Relaxed structures from a DFT study of these cases:
- rutile TiO2 with 1 Mg for Ti and 2 F for O in 8 formula units; lowest arrangement found, stress-free
- anatase TiO2 with 1 Mg for Ti and 2 F for O in 8 formula units; lowest arrangement found, stress-free
- α-PbO2-type TiO2 with 1 Mg for Ti and 2 F for O in 8 formula units; lowest arrangement found, stress-free

They can include metastable forms, forms that only their symmetry keeps from distorting, and reference structures, such as a clean host or a free molecule. Many lattices were held, and may come from another functional. Learned potentials proposed many of the starting structures, and made any amorphous part.

A crystal, started in the rutile structure (2 F, 1 Mg, 14 O and 7 Ti atoms), loosely relaxed in PBEsol with the lattice free:
24
Lattice="4.6092 4.5999 0.01 4.6249 -4.6156 0.003 -4.6255 0.0033 -5.9484" pbc="T T T"
O -1.386 -1.404 -5.899
Ti -4.439 0.103 -5.935
O 1.408 1.378 -5.901
Ti 2.375 2.239 -4.564
Mg 2.36 -2.325 -4.437
F 0.929 -0.925 -4.427
O -0.835 0.839 -4.438
O 3.733 0.866 -4.443
O 0.896 3.696 -4.448
Ti 4.629 -0.075 -3
O 1.396 1.38 -2.965
O 3.204 3.18 -2.967
O 1.378 -3.252 -2.859
Ti -0.165 0.043 -2.893
O 3.251 -1.375 -2.84
Ti 2.226 -2.284 -1.585
Ti 2.181 2.289 -1.611
O 3.714 -3.732 -1.456
O 0.88 -0.901 -1.471
O 5.531 -0.917 -1.437
O 3.704 0.921 -1.434
Ti 4.526 0.091 -0.059
O 1.422 1.399 -0.058
F 3.236 3.233 -0.029

A crystal, started in the rutile structure (MgTi7O14F2), loosely relaxed in PBEsol with the lattice free:
{"group": "C2", "cell": {"a": 13.47, "b": 6.6, "c": 6.464, "beta": 118.64}, "sites": [["F", "4c", 0.1307, 0.4524, 0.1311], ["Mg", "2a", 0, 0.257, 0], ["O", "4c", 0.0002, 0.7497, 0.8062], ["O", "4c", 0.0003, 0.2497, 0.6903], ["O", "4c", 0.1239, 0.5545, 0.624], ["O", "4c", 0.124, 0.9417, 0.6234], ["O", "4c", 0.1314, 0.0541, 0.1323], ["O", "4c", 0.2498, 0.25, 0.5526], ["O", "4c", 0.2499, 0.7498, 0.0527], ["Ti", "2b", 0, 0.7497, 0.5], ["Ti", "4c", 0.1205, 0.2362, 0.6144], ["Ti", "4c", 0.1269, 0.7791, 0.1297], ["Ti", "4c", 0.2429, 0.7328, 0.7484]]}

A crystal, started in the rutile structure (2 F, 1 Mg, 14 O and 7 Ti atoms), loosely relaxed in PBEsol with the lattice free:
24
Lattice="4.6404 4.6369 0.0076 4.6011 -4.5976 0.0067 -4.63 -0.0202 -5.9558" pbc="T T T"
O -1.441 -1.424 -5.932
O 1.408 1.422 -5.919
Ti -0.078 -0.06 -5.826
Ti 2.221 -2.357 -4.617
O 0.894 -0.898 -4.477
O -0.916 0.911 -4.487
F 3.681 0.946 -4.383
Ti 2.151 2.448 -4.375
O 0.882 3.729 -4.364
O 1.399 -3.184 -2.984
F 3.231 -1.332 -2.984
O 1.42 1.421 -2.97
O 3.221 3.221 -2.983
Ti 0.048 0.03 -2.864
Ti 4.805 0.088 -2.831
O 3.652 -3.638 -1.606
O 0.944 -0.94 -1.601
O 5.532 -0.859 -1.466
O 3.733 0.911 -1.471
Ti 2.441 2.324 -1.48
Ti 2.253 -2.358 -1.355
O 7.786 -1.407 0.004
Mg 9.207 0.046 0.006
O 1.426 1.441 -0.02

A crystal, started in the rutile structure (2 F, 1 Mg, 14 O and 7 Ti atoms), loosely relaxed in PBEsol with the lattice free:
24
Lattice="4.6257 4.636 0.0033 4.5973 -4.6075 -0.0139 -4.6047 -0.0254 -5.9444" pbc="T T T"
Ti 0.097 0.135 -5.846
Ti 4.581 0.114 -5.813
O 0.942 -0.938 -4.586
O -0.923 0.929 -4.576
Ti 2.265 -2.302 -4.53
O 3.7 0.927 -4.463
O 0.901 3.726 -4.441
Ti 2.207 2.289 -4.295
O 1.41 -3.227 -2.99
O 3.188 -1.425 -2.973
Mg -0.001 -0.033 -2.98
O 1.424 1.428 -2.956
O 3.186 3.175 -2.976
Ti 4.57 -0.102 -2.859
Ti 2.353 -2.51 -1.591
O 5.516 -0.892 -1.504
O 3.721 0.904 -1.51
Ti 2.398 2.351 -1.482
O 3.686 -3.709 -1.411
F 0.954 -0.935 -1.431
F 3.212 -1.359 -0.037
O 1.403 1.4 -0.021
O 6.039 1.488 -0.011
O 3.241 3.231 -0.024

A crystal, started in the rutile structure (MgTi7O14F2), relaxed in PBEsol with the lattice free:
{"group": "C2/m", "cell": {"a": 13.513, "b": 6.463, "c": 6.62, "beta": 119.14}, "sites": [["F", "4i", 0.13, 0, 0.4293], ["Mg", "2c", 0, 0, 0.5], ["O", "4g", 0, 0.194, 0], ["O", "4h", 0, 0.31, 0.5], ["O", "4i", 0.1235, 0.5, 0.3147], ["O", "4i", 0.1245, 0.5, 0.9297], ["O", "4i", 0.1321, 0, 0.8297], ["O", "8j", 0.2499, 0.3029, 0.7462], ["Ti", "2b", 0, 0.5, 0], ["Ti", "4i", 0.1205, 0.5, 0.6014], ["Ti", "4i", 0.127, 0, 0.0991], ["Ti", "4i", 0.2431, 0.5, 0.2259]]}

A crystal, started in the rutile structure (MgTi7O14F2), relaxed in r2SCAN+rVV10 with the lattice free:
{"group": "C2/m", "cell": {"a": 13.533, "b": 6.451, "c": 6.595, "beta": 119.0}, "sites": [["F", "4i", 0.1289, 0, 0.4284], ["Mg", "2c", 0, 0, 0.5], ["O", "4g", 0, 0.1943, 0], ["O", "4h", 0, 0.3094, 0.5], ["O", "4i", 0.1236, 0.5, 0.3151], ["O", "4i", 0.1248, 0.5, 0.9296], ["O", "4i", 0.1315, 0, 0.8288], ["O", "8j", 0.25, 0.1973, 0.2544], ["Ti", "2b", 0, 0.5, 0], ["Ti", "4i", 0.1202, 0.5, 0.6027], ["Ti", "4i", 0.1269, 0, 0.0995], ["Ti", "4i", 0.2435, 0.5, 0.2268]]}

A crystal, started in the rutile structure (MgTi7O14F2), relaxed in LDA with the lattice free:
{"group": "C2/m", "cell": {"a": 13.404, "b": 6.406, "c": 6.537, "beta": 119.03}, "sites": [["F", "4i", 0.1295, 0, 0.428], ["Mg", "2c", 0, 0, 0.5], ["O", "4g", 0, 0.1944, 0], ["O", "4h", 0, 0.3091, 0.5], ["O", "4i", 0.1236, 0.5, 0.3153], ["O", "4i", 0.1245, 0.5, 0.9282], ["O", "4i", 0.1318, 0, 0.829], ["O", "8j", 0.25, 0.1976, 0.2546], ["Ti", "2b", 0, 0.5, 0], ["Ti", "4i", 0.1205, 0.5, 0.605], ["Ti", "4i", 0.1268, 0, 0.1005], ["Ti", "4i", 0.2434, 0.5, 0.2279]]}

A crystal, started in the columbite structure (2 F, 1 Mg, 14 O and 7 Ti atoms), loosely relaxed in PBEsol with the lattice free:
24
Lattice="0.0213 -0.0154 4.9202 4.538 5.5142 0.0025 -4.5605 5.5328 -0.0369" pbc="T T T"
O -1.185 2.124 0.405
O -1.013 4.88 0.381
O -1.233 7.651 0.374
O 3.506 4.882 0.59
Ti -2.195 3.617 1.092
Ti 2.247 3.715 1.134
Ti -0.024 6.49 1.182
Ti -0.069 0.97 1.283
O 1.054 4.846 2.044
O 1.264 2.057 2.107
F -3.432 4.848 2.055
O 1.221 7.624 2.061
O -1.019 6.166 2.842
F -1.226 8.898 2.815
O -1.206 3.419 2.856
O 3.525 6.206 2.888
Ti -0.007 4.576 3.61
Ti 2.233 7.33 3.641
Ti -2.344 7.25 3.692
Mg 0 10.14 3.753
O 1.29 3.414 4.488
O 1.07 6.163 4.517
O -3.453 6.179 4.579
O 1.329 8.863 4.566

A crystal, started in the columbite structure (2 F, 1 Mg, 14 O and 7 Ti atoms), loosely relaxed in PBEsol with the lattice free:
24
Lattice="0.0059 0.0092 4.9267 4.5622 5.5345 0.0157 -4.5283 5.5065 0.0049" pbc="T T T"
O -1.198 2.063 0.437
O -0.992 4.825 0.393
O 3.558 4.83 0.427
O -1.141 7.622 0.504
Ti 0.058 6.489 1.222
Ti -2.205 3.7 1.274
Ti 2.391 3.665 1.328
Ti 0.01 0.969 1.393
O 1.234 2.119 1.981
O 1.126 4.808 2.079
O -3.457 4.85 2.111
O 1.308 7.606 2.115
O -0.943 6.088 2.821
O -1.189 3.379 2.883
O -1.143 8.936 2.895
O 3.591 6.173 2.97
Ti -0.068 4.713 3.598
Mg -2.198 7.351 3.712
Ti 0.025 10.017 3.748
Ti 2.307 7.349 3.766
F 1.27 3.416 4.532
O 1.108 6.155 4.534
F -3.457 6.118 4.602
O 1.313 8.934 4.577

A crystal, started in the columbite structure (2 F, 1 Mg, 14 O and 7 Ti atoms), loosely relaxed in PBEsol with the lattice free:
24
Lattice="-0.0033 -0.0069 4.9383 4.5355 5.504 -0.0108 -4.585 5.545 -0.0047" pbc="T T T"
O -1.228 2.134 0.389
O -1.053 4.866 0.4
O -1.268 7.626 0.376
O 3.489 4.893 0.548
Ti 0.04 0.943 1.058
Ti -2.132 3.62 1.188
Ti 2.316 3.702 1.242
Ti -0.09 6.473 1.211
F -3.5 4.859 2.037
O 1.186 2.011 2.068
O 1.015 4.838 2.071
O 1.188 7.605 2.07
O -1.074 6.159 2.84
O -1.361 8.875 2.827
O -1.26 3.411 2.862
F 3.468 6.186 2.889
Ti -2.269 7.386 3.598
Ti 0.07 4.554 3.67
Ti 2.057 7.474 3.726
Mg -0.084 10.118 3.725
O 1.213 3.415 4.531
O -3.537 6.227 4.537
O 0.996 6.153 4.528
O 1.247 8.858 4.589

A crystal, started in the columbite structure (2 F, 1 Mg, 14 O and 7 Ti atoms), loosely relaxed in PBEsol with the lattice free:
24
Lattice="0.015 0.0005 4.9184 4.5131 5.4946 0.0145 -4.6065 5.5719 -0.0133" pbc="T T T"
O -1.275 2.182 0.418
O -1.352 7.767 0.388
O 3.445 4.906 0.469
O -1.129 4.986 0.566
Ti -0.11 6.577 1.135
Ti -0.104 1.046 1.273
Ti 2.4 3.673 1.31
Ti -2.274 3.793 1.299
O 1.186 2.178 2.094
F 1.024 4.893 2.053
O -3.597 4.96 2.108
O 1.101 7.615 2.104
O -1.374 3.423 2.861
O 3.43 6.205 2.897
O -1.146 6.287 2.865
O -1.361 9.034 2.895
Ti -2.333 7.341 3.615
Mg -0.114 4.7 3.739
Ti 2.207 7.406 3.661
Ti 0.029 10.203 3.743
F 1.197 3.458 4.592
O -3.597 6.285 4.551
O 0.98 6.278 4.584
O 1.129 9.021 4.565

A crystal, started in the columbite structure (2 F, 1 Mg, 14 O and 7 Ti atoms), loosely relaxed in PBEsol with the lattice free:
24
Lattice="0.0078 -0.0163 4.9325 4.5816 5.5384 -0.011 -4.5415 5.5052 -0.0254" pbc="T T T"
F -1.199 2.155 0.398
O -0.937 4.979 0.369
O -1.209 7.686 0.415
O 3.54 4.943 0.455
Mg -2.28 3.725 1.194
Ti 2.329 3.79 1.322
Ti -0.087 6.472 1.269
Ti 0.121 0.861 1.413
O 1.269 7.623 2.047
O 1.27 2.184 2.128
O 1.069 4.914 2.093
O -3.536 4.975 2.138
F -1.158 3.47 2.902
O -1.031 6.229 2.877
O 3.541 6.315 2.903
O -1.192 9.008 2.885
Ti 2.151 7.393 3.602
Ti -2.291 7.369 3.745
Ti 0.05 10.134 3.746
Ti 0.134 4.705 3.822
O 1.289 8.962 4.396
O 1.1 6.215 4.534
O 1.282 3.469 4.576
O -3.483 6.224 4.58

A crystal, started in the columbite structure (MgTi7O14F2), relaxed in PBEsol with the lattice free:
{"group": "C2", "cell": {"a": 9.079, "b": 11.044, "c": 4.918, "beta": 90.32}, "sites": [["F", "4c", 0.136, 0.6889, 0.8218], ["Mg", "2a", 0, 0.5744, 0], ["O", "4c", 0.1129, 0.0548, 0.332], ["O", "4c", 0.1135, 0.9349, 0.831], ["O", "4c", 0.117, 0.4343, 0.8281], ["O", "4c", 0.1196, 0.5527, 0.3504], ["O", "4c", 0.135, 0.3056, 0.3283], ["O", "4c", 0.1353, 0.8025, 0.3279], ["O", "4c", 0.1379, 0.1845, 0.8425], ["Ti", "2a", 0, 0.0746, 0], ["Ti", "2b", 0, 0.4102, 0.5], ["Ti", "2b", 0, 0.905, 0.5], ["Ti", "4c", 0.2417, 0.3364, 0.9991], ["Ti", "4c", 0.2463, 0.1559, 0.5243]]}

A crystal, started in the columbite structure (MgTi7O14F2), loosely relaxed in r2SCAN+rVV10 with the lattice free:
{"group": "C2", "cell": {"a": 9.068, "b": 11.036, "c": 4.919, "beta": 90.3}, "sites": [["F", "4c", 0.1353, 0.6887, 0.8226], ["Mg", "2a", 0, 0.5745, 0], ["O", "4c", 0.1136, 0.0542, 0.3313], ["O", "4c", 0.1139, 0.9351, 0.8305], ["O", "4c", 0.1172, 0.4351, 0.8284], ["O", "4c", 0.1193, 0.5527, 0.348], ["O", "4c", 0.1347, 0.8019, 0.3276], ["O", "4c", 0.1348, 0.3052, 0.3284], ["O", "4c", 0.1377, 0.1849, 0.8416], ["Ti", "2a", 0, 0.0751, 0], ["Ti", "2b", 0, 0.4108, 0.5], ["Ti", "2b", 0, 0.9048, 0.5], ["Ti", "4c", 0.2416, 0.3366, 0.9991], ["Ti", "4c", 0.2468, 0.1556, 0.5235]]}

A crystal, started in the columbite structure (MgTi7O14F2), loosely relaxed in LDA with the lattice free:
{"group": "C2", "cell": {"a": 9.003, "b": 10.928, "c": 4.879, "beta": 90.28}, "sites": [["F", "4c", 0.1356, 0.6889, 0.8222], ["Mg", "2a", 0, 0.5745, 0], ["O", "4c", 0.113, 0.0544, 0.3325], ["O", "4c", 0.1135, 0.9349, 0.831], ["O", "4c", 0.1169, 0.4349, 0.8281], ["O", "4c", 0.1191, 0.5524, 0.3496], ["O", "4c", 0.1352, 0.8021, 0.3275], ["O", "4c", 0.1356, 0.3048, 0.3293], ["O", "4c", 0.1379, 0.1848, 0.8431], ["Ti", "2a", 0, 0.0743, 0], ["Ti", "2b", 0, 0.4112, 0.5], ["Ti", "2b", 0, 0.9057, 0.5], ["Ti", "4c", 0.2417, 0.3359, 0.9993], ["Ti", "4c", 0.2465, 0.1567, 0.5236]]}
